Relaxed structures from a DFT study of N on C's site at the extrinsic stacking fault on (111) in SiC (F-43m)

They can include metastable forms and reference structures, such as a clean host or a free molecule. Learned potentials proposed many of the starting structures, and made any amorphous part.

A guest at one site (C119NSi120, charge +1), relaxed in r2SCAN:
240
Lattice="9.2414 -5.3355 0 0 10.671 0 0 0 25.1666" pbc="T T T"
Si 7.697 -2.666 -0.001
Si 3.1 -0.011 0.001
Si 1.54 2.69 0.001
Si 4.625 2.67 -0.001
Si 9.222 5.324 0.001
Si 1.54 7.999 -0.001
C 4.618 -2.667 1.878
C 7.7 -2.667 1.879
C 0.013 0.007 1.865
C 3.068 0.007 1.865
C 6.159 0.002 1.878
C 1.54 2.653 1.865
C 4.622 2.669 1.879
C 7.704 2.669 1.878
C 0 5.333 1.878
C 3.081 5.333 1.878
C 6.163 5.337 1.878
C 1.54 8.002 1.879
Si 6.159 -3.556 2.513
Si 9.236 -3.554 2.514
Si 4.622 -0.89 2.508
Si 7.699 -0.888 2.513
Si 3.086 1.782 2.514
Si 6.163 1.78 2.513
Si 1.54 4.447 2.508
Si 4.623 4.447 2.513
Si 7.7 4.446 2.508
Si 0 7.112 2.513
Si 3.081 7.112 2.513
Si 1.54 9.775 2.514
C 6.16 -3.556 4.393
C 1.54 -0.889 4.391
C 4.616 -0.887 4.388
C 7.7 -0.889 4.394
C 0 1.778 4.391
C 3.08 1.778 4.391
C 6.162 1.779 4.393
C 1.54 4.441 4.388
C 4.622 4.447 4.393
C 7.705 4.449 4.388
C 0 7.113 4.393
C 3.08 7.113 4.393
Si 7.7 -4.445 5.026
Si 6.159 -1.778 5.025
Si 9.24 -1.778 5.026
Si 1.54 0.889 5.026
Si 4.621 0.89 5.026
Si 7.701 0.889 5.027
Si 3.082 3.557 5.026
Si 6.163 3.558 5.025
Si 1.54 6.223 5.025
Si 4.621 6.225 5.027
Si 0.001 8.891 5.026
Si 3.08 8.891 5.026
C 7.701 -4.446 6.908
C 3.08 -1.778 6.908
C 6.159 -1.778 6.907
C 1.54 0.889 6.908
C 4.62 0.89 6.908
C 7.701 0.889 6.909
C 0 3.557 6.908
C 3.08 3.557 6.908
C 6.162 3.558 6.907
C 1.54 6.223 6.907
C 4.621 6.225 6.909
C 0 8.893 6.908
Si 4.62 -2.668 7.539
Si 7.7 -2.667 7.539
Si 0 0 7.539
Si 3.08 0 7.539
Si 6.161 0 7.539
Si 1.54 2.668 7.539
Si 4.621 2.668 7.539
Si 7.701 2.668 7.539
Si 0 5.335 7.539
Si 3.081 5.335 7.539
Si 6.161 5.336 7.539
Si 1.54 8.003 7.539
C 4.62 -2.667 9.424
C 7.701 -2.667 9.423
C 0 0 9.423
C 3.08 0 9.423
C 6.16 0 9.424
C 1.54 2.668 9.423
C 4.621 2.668 9.423
C 7.701 2.668 9.424
C 0 5.335 9.424
C 3.08 5.335 9.424
C 6.161 5.336 9.424
C 1.54 8.003 9.423
Si 6.161 -3.557 10.057
Si 1.54 -0.889 10.057
Si 4.62 -0.889 10.057
Si 7.701 -0.889 10.057
Si 0 1.779 10.057
Si 3.08 1.779 10.057
Si 6.161 1.779 10.057
Si 1.54 4.446 10.057
Si 4.621 4.447 10.057
Si 7.701 4.447 10.057
Si 0 7.114 10.057
Si 3.08 7.114 10.057
C 6.161 -3.557 11.95
C 1.54 -0.889 11.949
C 4.62 -0.889 11.95
C 7.701 -0.889 11.95
C 0 1.779 11.949
C 3.08 1.779 11.949
C 6.161 1.779 11.95
C 1.54 4.446 11.95
C 4.62 4.447 11.95
C 7.701 4.447 11.95
C 0 7.114 11.95
C 3.08 7.114 11.95
Si 4.62 -2.667 12.574
Si 7.701 -2.667 12.574
Si 0 0 12.574
Si 3.08 0 12.574
Si 6.16 0 12.574
Si 1.54 2.668 12.574
Si 4.62 2.668 12.574
Si 7.701 2.668 12.574
Si 0 5.336 12.574
Si 3.08 5.336 12.574
Si 6.161 5.336 12.574
Si 1.54 8.004 12.574
C 4.62 -2.667 14.463
C 7.701 -2.668 14.463
C 0 0 14.463
C 3.08 0 14.463
C 6.16 0 14.463
C 1.54 2.668 14.463
C 4.62 2.668 14.463
C 7.701 2.668 14.463
C 0 5.336 14.463
C 3.08 5.336 14.463
C 6.161 5.336 14.463
C 1.54 8.004 14.463
Si 7.701 -4.446 15.092
Si 3.08 -1.778 15.092
Si 6.161 -1.779 15.092
Si 1.54 0.89 15.092
Si 4.62 0.889 15.092
Si 7.701 0.89 15.092
Si 0 3.557 15.092
Si 3.08 3.557 15.092
Si 6.16 3.557 15.092
Si 1.54 6.226 15.093
Si 4.62 6.225 15.092
Si 0 8.893 15.092
C 7.701 -4.446 16.99
C 3.08 -1.778 16.99
C 6.162 -1.779 16.99
C 1.54 0.89 16.99
C 4.62 0.889 16.99
C 7.701 0.89 16.988
C 0 3.557 16.99
C 3.08 3.558 16.99
C 6.159 3.557 16.99
C 1.54 6.227 16.99
C 4.62 6.225 16.988
C -0.001 8.893 16.99
Si 4.621 -2.668 17.609
Si 7.702 -2.668 17.61
Si 0 0 17.609
Si 3.08 0 17.609
Si 6.161 0 17.609
Si 1.54 2.668 17.609
Si 4.619 2.667 17.61
Si 7.7 2.668 17.609
Si 0 5.337 17.609
Si 3.08 5.337 17.609
Si 6.16 5.335 17.609
Si 1.54 8.005 17.61
C 4.622 -2.668 19.502
C 7.704 -2.669 19.508
C 0 0 19.505
C 3.08 0 19.505
C 6.162 -0.001 19.502
C 1.54 2.668 19.505
C 4.617 2.666 19.508
C 7.7 2.668 19.502
C 0 5.337 19.502
C 3.08 5.337 19.502
C 6.16 5.335 19.502
C 1.54 8.007 19.507
Si 1.54 -0.885 20.123
Si 4.623 -0.89 20.122
Si 7.702 -0.889 20.124
Si 0.003 1.777 20.123
Si 3.077 1.777 20.123
Si 6.16 1.777 20.124
Si 9.24 1.78 20.124
Si 1.54 4.449 20.122
Si 4.619 4.447 20.124
Si 7.698 4.445 20.122
Si 3.081 7.115 20.124
Si 6.161 7.113 20.124
C 6.163 -3.558 22.018
C 1.54 -0.881 22.035
C 4.622 -0.89 22.016
C 7.703 -0.89 22.018
C 0.007 1.775 22.035
C 3.074 1.775 22.035
C 6.159 1.777 22.018
C 1.54 4.448 22.016
C 4.619 4.445 22.018
C 7.699 4.445 22.016
C 0 7.116 22.018
C 3.08 7.116 22.018
Si 3.086 -1.78 22.638
Si 6.163 -1.78 22.64
Si 1.54 0.889 22.617
Si 4.625 0.885 22.638
Si 7.701 0.889 22.64
Si 0.002 3.563 22.638
Si 3.079 3.563 22.638
Si 6.159 3.556 22.64
Si 9.236 3.556 22.638
Si 1.54 6.227 22.64
Si 4.621 6.225 22.64
Si 7.697 6.221 22.638
C 7.719 -4.443 24.529
C 3.069 -1.764 24.529
C 6.161 -1.778 24.53
N 1.54 0.889 24.532
C 4.602 0.892 24.529
C 7.701 0.889 24.53
C 0.006 3.54 24.529
C 3.074 3.54 24.529
C 6.161 3.557 24.53
C 1.54 6.225 24.53
C 4.621 6.225 24.53
C 0.012 8.907 24.529
Si 4.622 -2.666 25.164
Si 6.16 -0.002 25.164
Si 7.7 2.67 25.163
Si 0.002 5.335 25.164
Si 3.078 5.335 25.163
Si 6.162 5.334 25.163

A guest at one site (C119NSi120, charge +1), relaxed in r2SCAN:
240
Lattice="9.2414 -5.3355 0 0 10.671 0 0 0 25.1666" pbc="T T T"
C 4.621 -2.667 1.879
C 7.708 -2.685 1.877
N 0 0.001 1.881
C 3.062 0.004 1.877
C 6.161 0.001 1.878
C 1.534 2.651 1.877
C 4.621 2.668 1.879
C 7.713 2.682 1.877
C 0 5.336 1.879
C 3.081 5.336 1.878
C 6.179 5.339 1.877
C 1.529 8.018 1.877
Si 6.158 -3.554 2.514
Si 1.56 -0.9 2.517
Si 4.62 -0.89 2.512
Si 7.704 -0.889 2.512
Si 0 1.801 2.517
Si 3.085 1.781 2.514
Si 6.16 1.781 2.512
Si 1.539 4.447 2.512
Si 4.622 4.445 2.512
Si 7.682 4.436 2.517
Si 0 7.11 2.514
Si 3.082 7.116 2.512
C 6.16 -3.555 4.394
C 1.528 -0.881 4.38
C 4.619 -0.887 4.393
C 7.701 -0.891 4.393
C 0 1.765 4.38
C 3.082 1.78 4.394
C 6.164 1.78 4.393
C 1.541 4.444 4.393
C 4.623 4.449 4.393
C 7.714 4.454 4.38
C 0.001 7.113 4.394
C 3.078 7.116 4.393
Si 7.696 -4.442 5.029
Si 3.082 -1.778 5.023
Si 6.16 -1.777 5.028
Si 1.546 0.893 5.029
Si 4.623 0.891 5.028
Si 7.702 0.888 5.028
Si 0.001 3.559 5.023
Si 3.083 3.559 5.028
Si 6.16 3.557 5.023
Si 1.541 6.223 5.028
Si 4.62 6.227 5.028
Si 0.001 8.887 5.029
C 7.702 -4.446 6.906
C 3.077 -1.775 6.904
C 6.16 -1.777 6.909
C 1.54 0.89 6.906
C 4.622 0.891 6.909
C 7.702 0.889 6.909
C 0.001 3.553 6.904
C 3.082 3.558 6.909
C 6.166 3.56 6.904
C 1.541 6.224 6.909
C 4.62 6.226 6.909
C 0.001 8.894 6.906
Si 4.62 -2.666 7.539
Si 7.7 -2.667 7.54
Si 0.001 0.001 7.541
Si 3.082 0.002 7.54
Si 6.161 0.001 7.542
Si 1.542 2.669 7.54
Si 4.623 2.669 7.539
Si 7.702 2.667 7.54
Si 0.001 5.335 7.539
Si 3.081 5.336 7.542
Si 6.161 5.337 7.54
Si 1.54 8.003 7.54
C 4.62 -2.666 9.421
C 7.702 -2.667 9.422
C 0.001 0.001 9.422
C 3.081 0.001 9.422
C 6.162 0.001 9.423
C 1.541 2.668 9.422
C 4.623 2.669 9.421
C 7.702 2.669 9.422
C 0.001 5.335 9.421
C 3.081 5.336 9.423
C 6.162 5.337 9.422
C 1.541 8.004 9.422
Si 6.161 -3.556 10.058
Si 1.541 -0.888 10.058
Si 4.621 -0.888 10.059
Si 7.702 -0.889 10.059
Si 0.001 1.779 10.058
Si 3.082 1.78 10.058
Si 6.162 1.779 10.059
Si 1.541 4.447 10.059
Si 4.622 4.447 10.059
Si 7.702 4.447 10.058
Si 0.001 7.114 10.058
Si 3.081 7.115 10.059
C 6.161 -3.556 11.948
C 1.541 -0.889 11.948
C 4.621 -0.889 11.949
C 7.702 -0.889 11.949
C 0.001 1.779 11.948
C 3.081 1.779 11.948
C 6.162 1.779 11.949
C 1.541 4.447 11.949
C 4.621 4.447 11.949
C 7.702 4.447 11.948
C 0.001 7.114 11.948
C 3.081 7.115 11.949
Si 4.621 -2.667 12.576
Si 7.702 -2.667 12.576
Si 0.001 0.001 12.576
Si 3.081 0.001 12.576
Si 6.162 0.001 12.576
Si 1.541 2.668 12.576
Si 4.621 2.668 12.576
Si 7.702 2.668 12.576
Si 0.001 5.336 12.576
Si 3.081 5.336 12.576
Si 6.162 5.336 12.576
Si 1.541 8.004 12.576
C 4.621 -2.667 14.462
C 7.702 -2.667 14.462
C 0.001 0 14.462
C 3.081 0 14.462
C 6.161 0 14.462
C 1.541 2.668 14.462
C 4.621 2.668 14.462
C 7.702 2.668 14.462
C 0.001 5.336 14.462
C 3.081 5.336 14.462
C 6.162 5.336 14.462
C 1.541 8.004 14.462
Si 7.702 -4.446 15.094
Si 3.081 -1.778 15.094
Si 6.162 -1.778 15.093
Si 1.541 0.89 15.094
Si 4.621 0.89 15.093
Si 7.702 0.89 15.093
Si 0.001 3.558 15.094
Si 3.081 3.557 15.093
Si 6.161 3.557 15.094
Si 1.541 6.225 15.093
Si 4.621 6.225 15.093
Si 0.001 8.893 15.094
C 7.702 -4.446 16.988
C 3.081 -1.779 16.989
C 6.162 -1.778 16.988
C 1.541 0.889 16.988
C 4.621 0.889 16.988
C 7.702 0.89 16.988
C 0 3.558 16.989
C 3.081 3.557 16.988
C 6.161 3.557 16.989
C 1.541 6.225 16.988
C 4.621 6.225 16.988
C 0 8.893 16.988
Si 4.622 -2.668 17.611
Si 7.702 -2.668 17.611
Si 0 0 17.61
Si 3.081 0 17.611
Si 6.161 0 17.61
Si 1.541 2.668 17.611
Si 4.62 2.668 17.611
Si 7.702 2.668 17.611
Si 0 5.337 17.611
Si 3.081 5.336 17.61
Si 6.161 5.336 17.611
Si 1.541 8.004 17.611
C 4.622 -2.668 19.503
C 7.702 -2.667 19.503
C 0 0 19.503
C 3.081 0 19.503
C 6.161 0 19.501
C 1.54 2.668 19.503
C 4.62 2.667 19.503
C 7.701 2.668 19.503
C 0 5.337 19.503
C 3.081 5.336 19.501
C 6.161 5.335 19.503
C 1.541 8.004 19.503
Si 6.163 -3.558 20.126
Si 1.541 -0.889 20.124
Si 4.622 -0.89 20.124
Si 7.701 -0.888 20.124
Si 0 1.779 20.124
Si 3.079 1.778 20.126
Si 6.161 1.778 20.124
Si 1.541 4.447 20.124
Si 4.62 4.446 20.124
Si 7.701 4.446 20.124
Si 0 7.116 20.126
Si 3.082 7.114 20.124
C 6.164 -3.559 22.023
C 1.541 -0.889 22.02
C 4.622 -0.89 22.018
C 7.702 -0.888 22.018
C 0 1.779 22.021
C 3.078 1.777 22.023
C 6.16 1.778 22.018
C 1.54 4.448 22.018
C 4.62 4.446 22.018
C 7.701 4.446 22.02
C 0 7.118 22.023
C 3.082 7.114 22.018
Si 7.705 -4.448 22.639
Si 3.083 -1.78 22.638
Si 6.163 -1.778 22.639
Si 1.537 0.888 22.639
Si 4.621 0.888 22.639
Si 7.7 0.89 22.639
Si 0 3.56 22.638
Si 3.079 3.558 22.639
Si 6.159 3.556 22.638
Si 1.542 6.226 22.639
Si 4.621 6.224 22.639
Si 0 8.897 22.639
C 3.082 -1.779 24.532
C 6.163 -1.779 24.533
C 4.619 0.888 24.533
C 7.701 0.892 24.533
C 0 3.559 24.532
C 3.079 3.556 24.533
C 6.16 3.556 24.532
C 1.541 6.227 24.533
C 4.623 6.224 24.533
C 7.708 -4.45 24.551
C 1.534 0.886 24.551
C 0 8.901 24.551
Si 0 0 25.133
Si 4.623 -2.669 25.155
Si 7.703 -2.662 25.153
Si 3.085 -0.004 25.153
Si 6.161 0 25.155
Si 1.539 2.674 25.153
Si 4.619 2.667 25.156
Si 7.696 2.667 25.153
Si 0 5.338 25.156
Si 3.081 5.336 25.155
Si 6.157 5.332 25.153
Si 1.546 8.002 25.153
